Relaxed structures: amorphous As5S50Te45

A learned potential made each cell by melting and quenching, and DFT then relaxed it at 0 K.

A cell of the glass, with its volume free (As4S49Te44), relaxed in r2SCAN+rVV10:
97
Lattice="14.3836 0 0 0 14.3836 0 0 0 14.3836" pbc="T T T"
S 0.141 11.735 0.011
S 11.531 0.486 0.1
S 8.217 3.666 0.394
S 13.577 0.761 0.489
S 10.186 3.39 0.737
S 13.029 8.515 0.716
Te 5.827 13.29 1.164
S 10.453 1.447 1.511
Te 3.723 0.647 1.578
S 3.486 6.525 1.807
S 7.157 8.597 1.778
Te 4.517 10.904 1.985
Te 0.502 4.923 2.071
Te 10.412 6.24 2.162
S 8.195 10.267 2.245
Te 7.468 5.099 2.377
S 13.87 0.493 2.46
S 12.984 3.697 2.596
S 1.481 9.541 2.573
S 5.452 3.581 2.729
S 2.156 3.398 2.953
Te 13.706 8.345 3.128
Te 10.729 8.75 3.178
Te 13.622 12.539 3.242
Te 10.857 12.736 3.292
As 3.84 4.891 3.493
Te 3.397 8.328 3.46
Te 7.251 13.704 3.752
Te 6.553 7.707 3.983
S 8.726 2.499 4.271
Te 6.548 10.938 4.307
S 3.559 0.181 4.429
Te 11.824 5.084 4.513
Te 2.785 12.406 4.46
S 11.154 0.166 4.98
As 7.417 3.857 5.566
Te 13.232 10.086 5.557
S 14.169 2.666 5.781
S 4.444 11.169 5.794
Te 9.678 10.352 5.858
Te 8.598 0.793 6.093
S 9.972 5.886 6.128
S 12.309 3.205 6.216
Te 1.127 4.908 6.427
Te 3.573 3.502 6.508
S 1.33 12.645 6.519
S 12.007 13.633 6.603
S 6.548 2.15 6.744
S 0.866 10.704 6.811
S 9.071 4.377 7.122
S 5.647 6.488 7.146
S 2.407 7.193 7.104
S 8.717 8.739 7.417
Te 6.303 8.909 7.615
Te 10.131 12.532 7.718
Te 3.143 1.167 8.096
Te 12.719 7.56 8.211
S 3.954 6.697 8.298
S 7.439 11.427 8.595
Te 6.16 13.453 8.856
Te 14.324 5.118 9.088
Te 3.466 10.652 9.127
Te 0.137 1.872 9.303
S 10.684 7.1 9.493
S 13.625 9.202 9.489
S 14.204 13.828 9.451
Te 11.815 2.679 9.732
Te 8.727 0.319 9.899
S 6.076 3.34 9.999
Te 3.816 2.566 10.418
Te 3.327 13.162 10.352
As 8.013 10.055 10.499
S 10.208 10.509 10.584
S 11.071 0.762 10.856
Te 1.97 9.288 10.977
S 6.098 7.329 11.101
S 0.89 13.23 11.076
Te 8.07 5.999 11.295
As 11.082 8.497 11.286
Te 7.436 2.11 11.557
S 11.24 4.241 11.722
S 12.555 5.743 11.699
Te 2.697 5.971 11.934
Te 12.875 11.586 12.496
S 9.404 7.585 12.553
Te 7.033 11.339 12.572
S 1.566 2.495 13.145
Te 4.913 6.951 13.209
S 13.701 5.347 13.436
Te 3.209 9.87 13.425
S 4.255 1.207 13.524
Te 9.135 12.821 13.472
S 4.864 3.067 13.553
S 2.578 4.025 13.687
Te 0.4 7.495 13.748
S 1.986 12.057 13.722
Te 10.918 10.87 14.367

A cell of the glass, with its volume free (As6S50Te45), relaxed in r2SCAN+rVV10:
101
Lattice="14.5288 0 0 0 14.5288 0 0 0 14.5288" pbc="T T T"
S 14.26 8.29 0.203
Te 9.735 3.31 0.335
Te 6.478 4.09 0.273
Te 11.282 10.911 0.553
S 4.275 4.898 0.807
S 7.185 11.018 0.831
S 6.17 1.793 1.058
S 13.314 12.017 1.226
S 0.847 3.95 1.495
Te 9.859 14.17 1.56
Te 8.214 7.794 1.698
Te 2.701 2.085 1.999
S 2.417 9.124 2.041
Te 3.057 11.553 2.181
Te 7.452 13.035 2.388
Te 6.24 9.658 2.635
Te 13.612 2.928 2.688
Te 4.396 6.469 2.848
As 0.355 9.307 2.85
Te 9.786 3.863 3.023
S 13.013 6.466 3.031
Te 7.469 5.51 3.153
S 0.424 7.048 3.177
Te 3.958 14.279 3.318
Te 0.949 0.968 3.766
Te 11.215 13.795 3.941
S 7.476 0.692 4.18
Te 4.796 2.922 4.342
S 3.469 4.948 4.459
S 9.372 9.658 4.819
S 12.444 6.006 4.933
S 5.515 7.795 4.936
Te 11.896 9.886 4.928
S 0.875 9.954 5.106
S 3.73 11.021 5.053
Te 6.016 11.618 5.39
Te 14.197 4.344 5.616
Te 8.916 14.078 5.565
S 1.704 8.326 5.944
Te 3.066 0.796 6.178
S 7.889 3.473 6.165
Te 4.072 8.881 6.495
Te 11.532 2.918 6.575
S 5.915 3.316 6.572
S 8.715 9.192 6.645
Te 8.261 6.704 6.697
Te 13.834 0.865 6.853
Te 12.333 8.298 7.034
S 1.376 13.817 6.972
S 4.865 12.899 7.267
Te 12.157 13.204 7.416
Te 9.168 1.775 7.627
S 2.415 2.871 7.558
S 0.007 5.502 7.742
S 3.577 6.642 7.765
S 6.125 14.299 8.013
S 9.583 5.903 8.462
S 1.835 10.791 8.492
S 11.78 10.108 8.665
S 10.6 14.264 8.876
Te 12.766 4.643 9.243
S 3.425 2.378 9.281
Te 1.007 8.712 9.38
S 3.16 7.575 9.536
S 10.123 9.349 9.634
S 6.376 10.023 9.634
Te 8.162 11.724 9.563
S 6.627 4.207 9.703
S 6.706 13.664 9.883
As 4.257 4.351 9.986
Te 7.359 6.474 9.988
Te 14.239 1.626 10.135
S 2.558 11.626 10.32
S 2.361 13.592 10.296
S 0.286 13.867 10.711
S 13.873 5.928 11.07
Te 10.383 3.42 11.335
S 5.37 10.128 11.392
S 1.058 4.91 11.532
Te 11.498 0.175 11.666
As 10.61 10.328 11.658
Te 10.045 6.186 11.792
S 12.662 9.166 11.874
S 5.882 6.613 12.001
Te 7.757 2.162 12.08
S 4.167 3.795 12.216
Te 0.24 2.909 12.647
Te 0.984 8.785 12.591
Te 8.918 14.216 12.698
Te 3.172 1.692 12.839
S 9.288 9.054 12.835
As 6.272 8.659 12.931
S 2.93 7.486 13.168
Te 5.703 0.441 13.612
As 13.751 13.013 13.738
S 12.625 0.462 13.88
As 12.187 8.602 14.002
Te 2.802 12.295 14.035
S 4.319 8.664 14.137
S 1.165 14.031 14.369
Te 10.664 5.946 14.527

A cell of the glass, with its volume free (As4S50Te45), relaxed in r2SCAN+rVV10:
99
Lattice="14.4145 0 0 0 14.4145 0 0 0 14.4145" pbc="T T T"
Te 12.097 10.752 0.001
S 9.125 13.474 0.047
S 7.307 12.363 0.084
Te 14.21 12.57 0.085
S 1.261 2.177 0.496
S 4.969 2.836 0.476
Te 8.994 9.237 0.531
S 10.982 1.911 0.718
Te 11.957 4.225 0.735
S 14.38 8.501 1.247
S 10.138 5.267 1.815
S 6.137 1.93 1.929
S 5.709 9.891 1.872
Te 4.181 13.309 1.967
S 4.375 6.891 2.219
S 13.285 7.15 2.21
S 7.764 3.102 2.316
Te 2.384 2.702 2.53
Te 10.543 11.87 2.522
S 10.836 1.39 2.663
As 3.831 9.095 2.702
Te 10.973 7.934 2.822
Te 12.946 0.261 3.208
S 7.13 4.691 3.488
S 0.397 3.455 3.736
S 11.718 10.087 3.73
S 3.453 6.004 3.789
Te 2.224 14.106 3.756
Te 7.002 9.326 4.087
Te 0.364 11.026 4.124
S 13.953 1.872 4.706
S 4.689 9.128 4.887
Te 6.589 12.3 4.858
S 10.935 3.833 5
S 2.342 12.047 5.13
Te 9.408 12.58 5.093
Te 5.801 3.567 5.301
S 5.794 0.219 5.592
Te 8.524 1.205 5.847
Te 4.929 6.319 5.756
Te 14.38 8.873 5.781
S 10.851 2.111 6.12
S 11.196 5.37 6.332
S 9.517 8.293 6.387
Te 12.727 12.6 6.511
As 9.059 6.082 6.655
S 7.609 8.96 6.682
S 1.966 1.382 6.914
S 7.408 3.12 7.039
Te 2.154 5.051 7.117
S 5.211 0.094 7.591
Te 4.076 2.255 7.82
Te 2.6 9.927 7.761
Te 12.777 10.099 7.806
As 0 1.933 7.89
S 0.02 4.179 8.003
S 4.904 10.232 8.43
S 11.679 13.618 8.435
Te 7.696 12.083 8.476
S 5.643 5.505 8.573
Te 1.898 12.481 8.573
S 9.184 5.878 8.97
Te 2.909 6.692 9.267
Te 11.561 3.251 9.439
Te 10.31 11.639 9.449
Te 7.106 7.085 9.486
S 0.648 7.693 9.525
Te 9.47 1.444 9.654
S 0.16 1.164 10.105
S 9.2 9.334 10.322
Te 11.238 8.066 10.453
S 13.995 6.44 10.71
Te 5.071 9.371 10.742
Te 7.348 13.425 10.832
S 2.516 3.667 10.922
S 4.972 13.378 10.894
Te 12.814 10.211 11.112
Te 1.592 11.846 11.196
Te 2.353 1.234 11.284
S 6.202 2.868 11.317
Te 13.168 2.899 11.63
Te 8.566 3.024 11.778
Te 6.058 6.038 12.302
S 13.47 13.487 12.369
Te 4.094 11.576 12.607
S 2.851 4.532 12.722
S 11.578 14.158 12.654
Te 5.151 1.314 12.918
S 11.497 4.596 12.866
As 10.322 12.267 12.944
Te 2.594 7.882 12.962
Te 14.184 7.424 13.101
S 7.539 10.758 13.338
S 5.469 8.041 13.372
S 9.37 7.37 13.49
Te 0.861 4.516 14.14
S 2.58 9.906 14.152
S 3.244 13.656 14.19
Te 8.126 5.47 14.341

A cell of the glass, with its volume free (As6S50Te45), relaxed in r2SCAN+rVV10:
101
Lattice="14.5221 0 0 0 14.5221 0 0 0 14.5221" pbc="T T T"
S 14.356 7.875 0.32
S 11.22 12.916 0.364
S 6.073 0.732 0.486
S 13.13 1.651 0.54
As 13.399 12.59 0.805
Te 7.17 11.448 0.888
S 1.901 10.926 0.972
S 3.102 2.838 1.189
As 14.182 3.492 1.315
Te 3.52 12.664 1.314
S 11.749 9.53 1.488
Te 11.969 5.001 1.618
Te 3.575 5.509 1.746
Te 6.778 6.095 1.713
Te 9.268 7.46 1.827
Te 7.806 14.306 1.824
S 3.873 8.005 2.022
Te 9.109 2.447 2.32
Te 4.879 1.809 2.362
S 13.06 10.609 2.419
Te 1.997 9.293 2.79
S 9.511 11.62 2.757
S 0.13 2.586 3.335
Te 5.679 10.858 3.332
S 1.092 13.792 3.309
Te 11.273 0.036 3.601
S 1.086 6.42 3.618
Te 13.074 6.894 3.573
S 7.998 3.696 4.077
S 0.923 12.07 4.386
Te 8.193 10.668 4.484
Te 11.799 11.865 4.532
Te 2.916 0.551 4.641
Te 9.273 7.484 4.551
Te 12.753 2.058 4.721
Te 10.143 4.791 4.9
S 1.604 5.41 5.21
S 12.78 5.727 5.543
S 5.217 7.368 5.556
S 4.709 11.796 5.708
S 13.934 12.31 5.748
S 4.897 1.984 5.942
Te 9.039 0.941 6.472
Te 6.713 5.758 6.52
S 1.426 0.655 6.644
Te 0.771 9.161 6.648
S 3.634 3.263 6.903
Te 12.596 8.607 6.906
Te 6.544 12.212 7.049
As 4.313 8.53 7.279
S 7.436 9.818 7.501
Te 2.109 6.904 7.641
Te 10.49 13.248 7.592
Te 10.539 3.648 7.947
S 14.245 3.964 7.881
S 12.068 10.535 8.25
S 2.403 14.28 8.21
S 7.715 1.709 8.333
Te 5.567 0.53 8.357
Te 5.016 4.576 8.36
S 1.904 12.325 8.437
Te 9.63 7.448 8.596
S 13.922 5.627 8.877
S 5.265 7.738 9.147
S 12.686 0.965 9.23
S 8.906 12.502 9.194
As 6.665 9.464 9.591
Te 0.374 2.176 9.7
Te 11.502 5.647 9.728
S 5.056 11.126 9.736
Te 14.287 12.338 9.708
S 11.198 2.133 9.88
S 2.058 7.61 10.207
Te 10.595 9.543 10.328
S 2.141 9.611 10.451
Te 5.964 14.206 11.043
Te 12.998 8.331 11.132
S 3.931 10.279 11.251
As 9.403 13.5 11.294
S 0.403 14.065 11.311
Te 8.093 4.932 11.419
S 11.631 12.823 11.417
S 14.514 3.541 11.461
Te 3.45 2.573 11.605
S 5.823 2.018 11.693
S 2.242 13.452 12.018
Te 5.47 5.627 12.347
S 9.111 8.525 12.255
S 8.594 11.847 12.472
S 9.465 6.593 12.69
Te 12.024 2.334 13.005
As 11.344 11.386 13.167
Te 2.607 0.816 13.543
S 9.721 1.732 13.509
Te 1.837 7.709 13.549
Te 12.513 6.846 13.597
S 13.69 11.323 13.552
S 2.565 5.512 13.979
Te 6.095 7.635 14.008
S 5.087 11.755 14.19
Te 8.466 3.676 14.267

A cell of the glass, with its volume free (As4S50Te45), relaxed in r2SCAN+rVV10:
99
Lattice="14.4765 0 0 0 14.4765 0 0 0 14.4765" pbc="T T T"
Te 0.074 0.493 0.106
S 5.331 9.44 0.197
S 1.59 3.972 0.27
Te 5.809 2.757 0.441
As 13.129 6.481 0.683
As 7.525 9.486 0.812
S 12.841 4.27 0.938
S 7.293 11.727 1.141
S 11 9.015 1.228
S 1.363 13.066 1.172
S 7.945 2.355 1.553
Te 12.336 0.66 1.707
Te 6.551 6.013 1.709
S 11.198 7.043 1.801
S 12.668 9.987 1.876
S 3.302 0.92 1.96
Te 1.66 8.049 1.951
Te 9.391 12.314 2.131
Te 3.357 10.159 2.658
S 2.01 13.986 2.838
S 3.721 4.127 3.095
S 1.857 4.477 3.624
S 6.272 14.075 3.61
Te 4.6 1.533 3.878
S 5.394 6.736 3.86
S 12.545 9.785 3.926
Te 8.669 5.282 4.034
S 5.268 12.367 4.029
S 1.731 11.086 4.177
Te 0.406 7.636 4.318
S 6.25 8.5 4.284
S 10.575 1.645 4.39
Te 13.631 1.449 4.706
Te 8.745 8.184 4.729
S 8.361 10.792 5.002
S 1.846 5.772 5.247
Te 13.214 11.837 5.26
S 1.431 1.682 5.543
S 11.045 12.841 5.531
Te 13.233 4.094 5.575
Te 10.562 3.48 5.765
Te 7.985 0.408 6.014
Te 7.161 3.968 6.071
Te 2.039 10.038 6.325
Te 5.543 11.623 6.358
Te 12.052 7.172 6.488
As 10.06 11.037 6.452
Te 3.754 3.43 6.887
S 3.291 11.924 7.227
S 6.803 5.956 7.397
S 14.377 13.381 7.366
Te 5.632 0.131 7.537
Te 4.41 6.476 7.741
Te 9.567 7.23 7.783
S 9.245 1.032 7.973
Te 1.353 2.185 7.957
S 13.473 0.568 8.095
S 8.785 12.142 8.131
S 5.489 2.513 8.31
Te 6.007 8.952 8.529
S 0.955 7.794 8.651
S 9.903 13.628 8.828
Te 12.734 10.726 8.923
Te 13.138 7.734 9.142
As 9.987 4.255 9.721
S 13.401 5.13 9.8
Te 1.262 5.312 9.825
S 4.23 5.814 9.933
Te 3.066 14.179 9.928
Te 0.77 12.353 10.014
S 10.18 6.446 10.11
Te 13.023 0.03 10.568
S 7.891 3.831 10.668
S 11.061 10.531 10.672
S 10.9 1.382 10.998
S 1.125 2.943 11.094
Te 5.359 8.515 11.112
Te 4.758 12.211 11.369
S 11.197 3.347 11.511
S 3.495 10.023 11.518
Te 7.424 10.658 11.635
Te 7.061 0.062 11.68
S 7.318 5.376 11.801
S 1.543 6.541 12.014
Te 3.122 1.826 12.108
Te 14.26 8.146 12.242
S 8.688 12.89 12.296
S 0.853 11.746 12.382
S 11.917 10.314 12.513
S 12.393 6.816 13.031
Te 14.039 3.64 13.309
S 8.582 9.301 13.27
Te 13.058 12.403 13.256
S 3.237 4.054 13.607
Te 8.896 5.511 13.767
Te 5.345 0.201 13.905
Te 9.408 2.848 14.155
Te 4.813 7.057 14.281
Te 10.404 13.884 14.454

A cell of the glass, with its volume free (As6S50Te45), relaxed in r2SCAN+rVV10:
101
Lattice="14.5588 0 0 0 14.5588 0 0 0 14.5588" pbc="T T T"
S 13.737 1.502 0.18
Te 10.242 11.576 0.645
S 4.575 2.989 0.7
Te 7.312 7.74 0.811
Te 9.16 5.349 0.999
S 5.649 9.856 1.034
S 2.495 11.058 1.028
S 1.397 12.748 1.133
Te 2.931 0.181 1.183
Te 5.501 13.446 1.332
Te 12.085 2.81 1.397
Te 13.533 6.275 1.369
S 0.421 8.154 1.447
Te 4.097 7.396 2.292
S 11.911 13.619 2.316
Te 9.938 0.497 2.605
As 5.053 4.04 2.687
S 8.39 8.712 2.652
S 3.166 5.273 3.039
Te 11.471 9.615 3.002
Te 13.94 10.792 3.057
Te 8.24 12.852 3.197
S 7.521 2.151 3.304
Te 13.857 3.082 3.583
Te 9.367 6.238 3.688
S 14.528 0.774 3.761
S 4.14 2.54 4.121
Te 5.749 0.652 4.184
Te 12.603 6.78 4.304
Te 3.163 11.684 4.373
As 12.619 14.176 4.374
S 10.172 3.939 4.491
S 5.545 11.017 4.505
S 3.077 14.022 4.498
Te 0.79 7.499 4.666
S 13.82 12.306 4.941
As 8.105 3.403 5.136
Te 9.758 11.365 5.077
Te 5.967 6.597 5.287
Te 1.438 3.004 6.125
Te 12.244 9.72 6.349
S 8.551 1.568 6.457
S 11.826 7.359 6.655
Te 4.32 8.27 6.732
S 8.121 12.726 6.681
Te 6.064 10.476 6.813
Te 8.233 6.921 6.881
S 0.784 6.881 7.035
Te 2.247 11.382 7.073
As 11.725 1.689 7.179
Te 2.587 5.3 7.221
Te 2.576 14.107 7.469
S 9.717 2.449 7.88
S 12.91 3.444 8.021
S 0.108 2.405 8.068
S 13.393 13.533 8.282
S 11.381 10.846 8.374
S 11.902 0.262 8.973
Te 3.771 2.244 8.998
Te 8.549 12.718 9.028
Te 5.876 0.423 9.201
S 12.993 11.771 9.222
Te 7.077 7.136 9.339
S 5.993 4.978 9.658
S 10.337 5.125 9.908
S 3.767 9.496 9.853
Te 10.502 7.572 9.951
Te 7.389 10.406 9.963
Te 1.916 12.919 9.958
S 1.819 9.141 10.316
Te 3.752 6.048 10.429
Te 4.456 11.855 10.447
Te 7.52 2.253 10.516
S 12.831 7.532 10.752
S 14.268 4.032 11.22
S 0.035 2.021 11.449
S 1.64 7.425 11.435
S 8.829 0.51 11.672
Te 3.553 3.063 11.681
S 10.486 4.483 11.816
S 13.76 13.734 12.304
S 12.317 12.301 12.394
S 4.332 0.829 12.493
S 12.745 8.652 12.453
As 12.819 1.24 12.674
S 8.721 5.062 12.718
Te 5.094 6.729 12.828
Te 8.804 8.425 12.892
S 14.162 4.881 13.075
S 8.926 10.825 13.29
S 2.738 14.468 13.288
S 9.299 1.503 13.415
As 5.192 10.448 13.487
S 2.847 10.569 13.62
S 5.683 12.677 13.635
Te 6.406 3.713 13.681
Te 11.438 7.441 14.178
S 12.486 11.354 14.203
Te 1.736 4.672 14.273
Te 2.599 7.382 14.273
S 7.617 1.64 14.517
